Relaxed structures from a DFT study of the etch step *WO2Cl + *Cl → WO2Cl2(g) (the W is an adatom, and takes Cl from the terrace) on W(110) with 5.3 Cl per nm² on its terrace

They can include metastable forms and reference structures, such as a clean host or a free molecule. Learned potentials proposed many of the starting structures, and made any amorphous part.

A slab (Cl7O2W65), relaxed in r2SCAN+rVV10 with the first 32 atoms held:
74
Lattice="10.9511 0 0 -3.6504 10.3248 0 0 0 22.5" pbc="T T F"
W 0.913 1.291 6
W 3.65 1.291 6
W 6.388 1.291 6
W 9.126 1.291 6
W 0 3.872 6
W 2.738 3.872 6
W 5.475 3.872 6
W 8.213 3.872 6
W -0.913 6.453 6
W 1.825 6.453 6
W 4.563 6.453 6
W 7.301 6.453 6
W -1.825 9.034 6
W 0.913 9.034 6
W 3.65 9.034 6
W 6.388 9.034 6
W 0 0 8.235
W 2.738 0 8.235
W 5.476 0 8.235
W 8.213 0 8.235
W -0.913 2.581 8.235
W 1.825 2.581 8.235
W 4.563 2.581 8.235
W 7.301 2.581 8.235
W -1.825 5.162 8.235
W 0.913 5.162 8.235
W 3.65 5.162 8.235
W 6.388 5.162 8.235
W -2.738 7.744 8.235
W 0 7.744 8.235
W 2.738 7.744 8.235
W 5.475 7.744 8.235
W 4.573 6.449 10.449
W 0.921 1.283 10.466
W 3.662 1.289 10.477
W 6.399 1.29 10.484
W 9.134 1.282 10.491
W -0.006 3.862 10.465
W 2.732 3.884 10.466
W 5.476 3.873 10.492
W 8.223 3.858 10.459
W -0.886 6.432 10.499
W 1.835 6.441 10.491
W 7.312 6.445 10.477
W -1.82 9.027 10.484
W 0.936 9.025 10.469
W 6.393 9.027 10.476
W 3.656 9.055 10.457
W 1.856 2.537 12.622
W 4.49 2.587 12.609
W 10.011 2.594 12.625
W 6.372 5.221 12.622
W 5.527 7.718 12.631
W -2.723 7.761 12.606
W -0.932 10.315 12.614
W 4.526 10.319 12.631
W 7.392 2.563 12.685
W -1.785 5.094 12.673
W 0.92 5.111 12.741
W 2.768 7.695 12.657
W 0.097 7.782 12.735
W 1.864 10.233 12.7
W -3.575 10.296 12.748
W 3.755 5.138 12.758
Cl 5.756 1.75 14.521
Cl -1.522 6.881 14.525
Cl 0.354 1.815 14.575
Cl 7.495 4.37 14.621
Cl 5.744 9.374 14.559
Cl 0.186 9.579 14.636
O 0.927 5.195 14.748
O 3.722 5.228 14.806
W 2.335 6.37 14.874
Cl 2.475 7.901 16.554

A slab (Cl7O2W65), relaxed in r2SCAN+rVV10 with the first 32 atoms held:
74
Lattice="10.9511 0 0 -3.6504 10.3248 0 0 0 22.5" pbc="T T F"
W 0.913 1.291 6
W 3.65 1.291 6
W 6.388 1.291 6
W 9.126 1.291 6
W 0 3.872 6
W 2.738 3.872 6
W 5.475 3.872 6
W 8.213 3.872 6
W -0.913 6.453 6
W 1.825 6.453 6
W 4.563 6.453 6
W 7.301 6.453 6
W -1.825 9.034 6
W 0.913 9.034 6
W 3.65 9.034 6
W 6.388 9.034 6
W 0 0 8.235
W 2.738 0 8.235
W 5.476 0 8.235
W 8.213 0 8.235
W -0.913 2.581 8.235
W 1.825 2.581 8.235
W 4.563 2.581 8.235
W 7.301 2.581 8.235
W -1.825 5.162 8.235
W 0.913 5.162 8.235
W 3.65 5.162 8.235
W 6.388 5.162 8.235
W -2.738 7.744 8.235
W 0 7.744 8.235
W 2.738 7.744 8.235
W 5.475 7.744 8.235
W 9.126 1.307 10.429
W 1.821 6.441 10.448
W 0.928 1.286 10.502
W 3.64 1.292 10.508
W 6.405 1.28 10.453
W 0 3.865 10.488
W 2.739 3.87 10.47
W 5.481 3.868 10.475
W 8.217 3.865 10.476
W 7.295 6.441 10.479
W -0.918 6.456 10.463
W 4.547 6.468 10.467
W -1.825 9.038 10.471
W 0.921 9.047 10.486
W 3.654 9.023 10.483
W 6.386 9.046 10.474
W 10.907 0.01 12.614
W -0.897 2.558 12.646
W 4.623 2.575 12.594
W 0.926 5.157 12.599
W 3.626 5.161 12.628
W 6.363 5.198 12.611
W -0.01 7.697 12.595
W -2.743 7.775 12.624
W 5.497 0.016 12.685
W 8.191 0.014 12.656
W 7.341 2.586 12.651
W -1.816 5.196 12.721
W 2.701 7.702 12.741
W 1.811 2.62 12.772
W 5.523 7.718 12.755
W -0.876 10.268 12.769
Cl 3.523 3.509 14.587
Cl 7.54 4.274 14.589
Cl -0.23 6.055 14.604
Cl -2.577 9.366 14.592
O 2.675 7.865 14.737
Cl 4.233 0.106 14.816
Cl 0.288 2.459 14.81
O 5.484 7.86 14.793
W 4.101 9.024 14.85
Cl 7.838 0.273 16.485

A slab (Cl7O2W65), relaxed in r2SCAN+rVV10 with the first 32 atoms held:
74
Lattice="10.9511 0 0 -3.6504 10.3248 0 0 0 22.5" pbc="T T F"
W 0.913 1.291 6
W 3.65 1.291 6
W 6.388 1.291 6
W 9.126 1.291 6
W 0 3.872 6
W 2.738 3.872 6
W 5.475 3.872 6
W 8.213 3.872 6
W -0.913 6.453 6
W 1.825 6.453 6
W 4.563 6.453 6
W 7.301 6.453 6
W -1.825 9.034 6
W 0.913 9.034 6
W 3.65 9.034 6
W 6.388 9.034 6
W 0 0 8.235
W 2.738 0 8.235
W 5.476 0 8.235
W 8.213 0 8.235
W -0.913 2.581 8.235
W 1.825 2.581 8.235
W 4.563 2.581 8.235
W 7.301 2.581 8.235
W -1.825 5.162 8.235
W 0.913 5.162 8.235
W 3.65 5.162 8.235
W 6.388 5.162 8.235
W -2.738 7.744 8.235
W 0 7.744 8.235
W 2.738 7.744 8.235
W 5.475 7.744 8.235
W 2.722 3.864 10.446
W 4.565 6.471 10.446
W 0.92 1.281 10.475
W 3.663 1.284 10.476
W 6.402 1.29 10.469
W 9.138 1.282 10.491
W -0.012 3.868 10.474
W 5.475 3.872 10.491
W 8.218 3.859 10.47
W -0.89 6.426 10.479
W 1.837 6.445 10.495
W 7.311 6.443 10.476
W -1.826 9.035 10.485
W 0.945 9.021 10.48
W 3.65 9.046 10.473
W 6.399 9.03 10.475
W 8.189 0.017 12.63
W 1.874 2.522 12.617
W 4.502 2.598 12.635
W 10.014 2.599 12.63
W 6.352 5.214 12.635
W 0.034 7.718 12.631
W 5.547 7.718 12.617
W -2.732 7.754 12.619
W -0.92 10.316 12.619
W 7.368 2.533 12.686
W -1.784 5.107 12.685
W 3.67 5.149 12.655
W 1.892 10.305 12.685
W 0.932 5.112 12.765
W 2.792 7.742 12.763
W -3.585 10.279 12.761
Cl 0.363 1.798 14.57
Cl 5.714 1.772 14.584
Cl 7.537 4.346 14.583
Cl -1.529 6.877 14.558
Cl 5.727 9.383 14.571
Cl 0.309 9.472 14.556
O 1.028 5.196 14.805
O 2.742 7.618 14.805
W 2.736 5.804 14.91
Cl 4.025 4.849 16.517

A slab (Cl5W64), relaxed in r2SCAN+rVV10 with the first 32 atoms held:
69
Lattice="10.9511 0 0 -3.6504 10.3248 0 0 0 22.5" pbc="T T F"
W 0.913 1.291 6
W 3.65 1.291 6
W 6.388 1.291 6
W 9.126 1.291 6
W 0 3.872 6
W 2.738 3.872 6
W 5.475 3.872 6
W 8.213 3.872 6
W -0.913 6.453 6
W 1.825 6.453 6
W 4.563 6.453 6
W 7.301 6.453 6
W -1.825 9.034 6
W 0.913 9.034 6
W 3.65 9.034 6
W 6.388 9.034 6
W 0 0 8.235
W 2.738 0 8.235
W 5.476 0 8.235
W 8.213 0 8.235
W -0.913 2.581 8.235
W 1.825 2.581 8.235
W 4.563 2.581 8.235
W 7.301 2.581 8.235
W -1.825 5.162 8.235
W 0.913 5.162 8.235
W 3.65 5.162 8.235
W 6.388 5.162 8.235
W -2.738 7.744 8.235
W 0 7.744 8.235
W 2.738 7.744 8.235
W 5.475 7.744 8.235
W 0.928 1.289 10.453
W 3.662 1.284 10.501
W 6.4 1.282 10.487
W 9.13 1.286 10.479
W -0.003 3.873 10.474
W 2.742 3.869 10.46
W 5.485 3.863 10.501
W 8.222 3.863 10.476
W -0.903 6.446 10.485
W 4.569 6.439 10.453
W 7.305 6.446 10.496
W 1.823 6.455 10.473
W -1.817 9.033 10.496
W 0.923 9.029 10.477
W 3.655 9.032 10.479
W 6.391 9.032 10.475
W -0.867 2.564 12.61
W 1.84 2.566 12.634
W 4.507 2.621 12.645
W 0.961 5.128 12.627
W 3.669 5.154 12.634
W -2.738 7.743 12.622
W 2.769 7.707 12.611
W 2.675 0.029 12.65
W 8.2 0.009 12.653
W 7.383 2.544 12.692
W -1.765 5.105 12.701
W 6.339 5.211 12.65
W 0.075 7.706 12.698
W 5.506 7.711 12.671
W -3.609 10.307 12.671
W 1.888 10.261 12.694
Cl 5.743 1.746 14.567
Cl 7.557 4.332 14.587
Cl -1.529 6.889 14.579
Cl 5.821 9.434 14.571
Cl 0.26 9.5 14.587

A slab (Cl5W64), relaxed in r2SCAN+rVV10 with the first 32 atoms held:
69
Lattice="10.9511 0 0 -3.6504 10.3248 0 0 0 22.5" pbc="T T F"
W 0.913 1.291 6
W 3.65 1.291 6
W 6.388 1.291 6
W 9.126 1.291 6
W 0 3.872 6
W 2.738 3.872 6
W 5.475 3.872 6
W 8.213 3.872 6
W -0.913 6.453 6
W 1.825 6.453 6
W 4.563 6.453 6
W 7.301 6.453 6
W -1.825 9.034 6
W 0.913 9.034 6
W 3.65 9.034 6
W 6.388 9.034 6
W 0 0 8.235
W 2.738 0 8.235
W 5.476 0 8.235
W 8.213 0 8.235
W -0.913 2.581 8.235
W 1.825 2.581 8.235
W 4.563 2.581 8.235
W 7.301 2.581 8.235
W -1.825 5.162 8.235
W 0.913 5.162 8.235
W 3.65 5.162 8.235
W 6.388 5.162 8.235
W -2.738 7.744 8.235
W 0 7.744 8.235
W 2.738 7.744 8.235
W 5.475 7.744 8.235
W 0.915 1.296 10.482
W 3.649 1.285 10.472
W 6.396 1.279 10.492
W 9.134 1.285 10.484
W 0.012 3.883 10.466
W 2.742 3.878 10.476
W 5.477 3.868 10.485
W 8.204 3.871 10.47
W 1.822 6.446 10.473
W 4.563 6.442 10.478
W 7.312 6.449 10.46
W -0.907 6.455 10.483
W -1.824 9.044 10.477
W 0.913 9.043 10.476
W 3.646 9.028 10.482
W 6.371 9.033 10.47
W 1.765 2.582 12.647
W 4.611 2.561 12.648
W 7.3 2.599 12.641
W 10.019 2.589 12.622
W 2.787 7.726 12.641
W 5.527 7.739 12.61
W -0.044 7.758 12.645
W 8.17 7.752 12.621
W 5.413 0.058 12.654
W 0.966 5.103 12.66
W 3.598 5.227 12.657
W 6.444 5.163 12.679
W 9.096 5.176 12.651
W -3.632 10.277 12.672
W -0.861 10.267 12.674
W 4.619 10.304 12.743
Cl 1.496 0.87 14.576
Cl 8.606 1.792 14.597
Cl 4.877 4.301 14.553
Cl -0.33 6.036 14.551
Cl 2.989 9.397 14.557

A slab (Cl5W64), relaxed in r2SCAN+rVV10 with the first 32 atoms held:
69
Lattice="10.9511 0 0 -3.6504 10.3248 0 0 0 22.5" pbc="T T F"
W 0.913 1.291 6
W 3.65 1.291 6
W 6.388 1.291 6
W 9.126 1.291 6
W 0 3.872 6
W 2.738 3.872 6
W 5.475 3.872 6
W 8.213 3.872 6
W -0.913 6.453 6
W 1.825 6.453 6
W 4.563 6.453 6
W 7.301 6.453 6
W -1.825 9.034 6
W 0.913 9.034 6
W 3.65 9.034 6
W 6.388 9.034 6
W 0 0 8.235
W 2.738 0 8.235
W 5.476 0 8.235
W 8.213 0 8.235
W -0.913 2.581 8.235
W 1.825 2.581 8.235
W 4.563 2.581 8.235
W 7.301 2.581 8.235
W -1.825 5.162 8.235
W 0.913 5.162 8.235
W 3.65 5.162 8.235
W 6.388 5.162 8.235
W -2.738 7.744 8.235
W 0 7.744 8.235
W 2.738 7.744 8.235
W 5.475 7.744 8.235
W -1.812 9.025 10.446
W 0.913 1.29 10.489
W 3.652 1.279 10.474
W 6.385 1.286 10.478
W 9.129 1.289 10.472
W 0.004 3.869 10.458
W 2.743 3.863 10.496
W 5.482 3.867 10.493
W 8.216 3.876 10.478
W -0.905 6.455 10.482
W 1.826 6.452 10.477
W 4.573 6.451 10.496
W 7.313 6.456 10.474
W 0.914 9.026 10.482
W 3.654 9.031 10.458
W 6.389 9.034 10.489
W 5.546 0.004 12.61
W 1.782 2.628 12.638
W 7.304 2.579 12.616
W 9.146 5.095 12.61
W 3.629 5.178 12.636
W 5.418 7.769 12.638
W -3.591 10.283 12.61
W 8.21 0.013 12.674
W 4.602 2.532 12.726
W 10.025 2.58 12.674
W 0.951 5.126 12.665
W 6.448 5.142 12.726
W -2.705 7.723 12.651
W 2.785 7.72 12.665
W -0.065 7.79 12.658
W -0.883 10.3 12.651
Cl 9.781 0.827 14.583
Cl 2.934 1.619 14.586
Cl 4.851 4.314 14.591
Cl 1.201 6.894 14.571
Cl 6.752 7.019 14.586

A slab (Cl7O2W65), relaxed in r2SCAN+rVV10 with the first 32 atoms held:
74
Lattice="10.9511 0 0 -3.6504 10.3248 0 0 0 22.5" pbc="T T F"
W 0.913 1.291 6
W 3.65 1.291 6
W 6.388 1.291 6
W 9.126 1.291 6
W 0 3.872 6
W 2.738 3.872 6
W 5.475 3.872 6
W 8.213 3.872 6
W -0.913 6.453 6
W 1.825 6.453 6
W 4.563 6.453 6
W 7.301 6.453 6
W -1.825 9.034 6
W 0.913 9.034 6
W 3.65 9.034 6
W 6.388 9.034 6
W 0 0 8.235
W 2.738 0 8.235
W 5.476 0 8.235
W 8.213 0 8.235
W -0.913 2.581 8.235
W 1.825 2.581 8.235
W 4.563 2.581 8.235
W 7.301 2.581 8.235
W -1.825 5.162 8.235
W 0.913 5.162 8.235
W 3.65 5.162 8.235
W 6.388 5.162 8.235
W -2.738 7.744 8.235
W 0 7.744 8.235
W 2.738 7.744 8.235
W 5.475 7.744 8.235
W 3.635 1.26 10.438
W 7.316 6.471 10.448
W 0.899 1.295 10.479
W 6.377 1.287 10.47
W 9.122 1.293 10.465
W -0.001 3.865 10.468
W 2.731 3.873 10.463
W 5.471 3.88 10.477
W 8.196 3.882 10.484
W 1.851 6.435 10.507
W 4.567 6.443 10.481
W -0.898 6.453 10.484
W -1.835 9.043 10.487
W 0.921 9.02 10.487
W 3.658 9.031 10.469
W 6.382 9.047 10.475
W 5.426 0.034 12.644
W 8.194 0.022 12.624
W 1.829 2.57 12.614
W 4.567 2.573 12.622
W 10.008 2.59 12.624
W 9.093 5.199 12.624
W -2.67 7.712 12.633
W 5.485 7.748 12.604
W -0.062 7.79 12.648
W -0.84 10.296 12.64
W 10.882 0.047 12.732
W 7.276 2.562 12.731
W 0.946 5.084 12.694
W 6.44 5.2 12.738
W 2.826 7.739 12.707
W 3.642 5.122 12.814
Cl 1.218 6.882 14.527
Cl 1.56 0.946 14.551
Cl -0.702 4.211 14.58
Cl 6.937 8.522 14.553
Cl 3.094 9.571 14.586
O 6.413 5.194 14.671
W 5.161 3.781 14.829
O 3.763 5.006 14.784
Cl 7.365 2.511 15.204
Cl 4.274 2.419 16.453

A slab (Cl7O2W65), relaxed in r2SCAN+rVV10 with the first 32 atoms held:
74
Lattice="10.9511 0 0 -3.6504 10.3248 0 0 0 22.5" pbc="T T F"
W 0.913 1.291 6
W 3.65 1.291 6
W 6.388 1.291 6
W 9.126 1.291 6
W 0 3.872 6
W 2.738 3.872 6
W 5.475 3.872 6
W 8.213 3.872 6
W -0.913 6.453 6
W 1.825 6.453 6
W 4.563 6.453 6
W 7.301 6.453 6
W -1.825 9.034 6
W 0.913 9.034 6
W 3.65 9.034 6
W 6.388 9.034 6
W 0 0 8.235
W 2.738 0 8.235
W 5.476 0 8.235
W 8.213 0 8.235
W -0.913 2.581 8.235
W 1.825 2.581 8.235
W 4.563 2.581 8.235
W 7.301 2.581 8.235
W -1.825 5.162 8.235
W 0.913 5.162 8.235
W 3.65 5.162 8.235
W 6.388 5.162 8.235
W -2.738 7.744 8.235
W 0 7.744 8.235
W 2.738 7.744 8.235
W 5.475 7.744 8.235
W -0.021 3.85 10.445
W 0.916 1.269 10.481
W 3.655 1.287 10.466
W 6.375 1.305 10.463
W 9.113 1.297 10.484
W 2.715 3.876 10.475
W 5.468 3.875 10.457
W 8.196 3.884 10.466
W 1.834 6.448 10.468
W -0.893 6.454 10.491
W 4.574 6.472 10.48
W 7.302 6.46 10.477
W -1.799 9.02 10.509
W 0.915 9.027 10.479
W 6.407 9.027 10.498
W 3.676 9.058 10.452
W 5.475 0.021 12.603
W 10.888 0.043 12.646
W -0.862 2.525 12.613
W 1.78 2.576 12.608
W 4.548 2.597 12.622
W 9.109 5.149 12.61
W 6.351 5.167 12.617
W 2.768 7.778 12.643
W 4.628 10.313 12.601
W 7.232 2.636 12.725
W 0.85 5.089 12.738
W -2.673 7.671 12.704
W 5.448 7.758 12.71
W -0.821 10.306 12.709
W 3.667 5.136 12.757
W 0.089 7.721 12.764
Cl 6.921 0.857 14.524
Cl 8.876 3.522 14.542
Cl -2.455 9.492 14.54
Cl 3.098 1.889 14.597
Cl 6.737 6.694 14.601
O 0.785 4.871 14.713
O 3.54 5.188 14.735
W 2.02 6.266 14.718
Cl 3.73 8.109 15.025
Cl 0.249 7.809 15.371

A slab (Cl7O2W65), relaxed in r2SCAN+rVV10 with the first 32 atoms held:
74
Lattice="10.9511 0 0 -3.6504 10.3248 0 0 0 22.5" pbc="T T F"
W 0.913 1.291 6
W 3.65 1.291 6
W 6.388 1.291 6
W 9.126 1.291 6
W 0 3.872 6
W 2.738 3.872 6
W 5.475 3.872 6
W 8.213 3.872 6
W -0.913 6.453 6
W 1.825 6.453 6
W 4.563 6.453 6
W 7.301 6.453 6
W -1.825 9.034 6
W 0.913 9.034 6
W 3.65 9.034 6
W 6.388 9.034 6
W 0 0 8.235
W 2.738 0 8.235
W 5.476 0 8.235
W 8.213 0 8.235
W -0.913 2.581 8.235
W 1.825 2.581 8.235
W 4.563 2.581 8.235
W 7.301 2.581 8.235
W -1.825 5.162 8.235
W 0.913 5.162 8.235
W 3.65 5.162 8.235
W 6.388 5.162 8.235
W -2.738 7.744 8.235
W 0 7.744 8.235
W 2.738 7.744 8.235
W 5.475 7.744 8.235
W 0.894 1.3 10.494
W 3.634 1.271 10.463
W 6.376 1.289 10.487
W 9.116 1.302 10.479
W 0.001 3.87 10.469
W 2.736 3.856 10.487
W 5.464 3.869 10.48
W 8.189 3.882 10.468
W 1.85 6.444 10.461
W 4.572 6.434 10.466
W -0.902 6.461 10.464
W 7.321 6.48 10.455
W -1.834 9.042 10.491
W 0.931 9.026 10.455
W 3.644 9.036 10.473
W 6.38 9.045 10.467
W 8.189 0.033 12.633
W 9.975 2.65 12.639
W 0.948 5.147 12.612
W -1.808 5.191 12.597
W -0.01 7.72 12.644
W 2.771 7.726 12.639
W 5.465 7.763 12.584
W -0.857 10.257 12.574
W 10.875 0.02 12.725
W 4.54 2.54 12.683
W 1.806 2.565 12.691
W 7.298 2.624 12.744
W 6.445 5.236 12.731
W -2.727 7.757 12.651
W 1.784 10.32 12.663
W 3.652 5.171 12.823
Cl 1.565 0.698 14.534
Cl 0.51 3.641 14.592
Cl -1.399 6.764 14.591
Cl 6.748 8.576 14.576
Cl 3.074 9.431 14.592
W 5.357 4.009 14.747
O 6.579 5.429 14.688
O 3.819 5.028 14.822
Cl 7.458 2.651 15.241
Cl 4.362 1.881 15.272
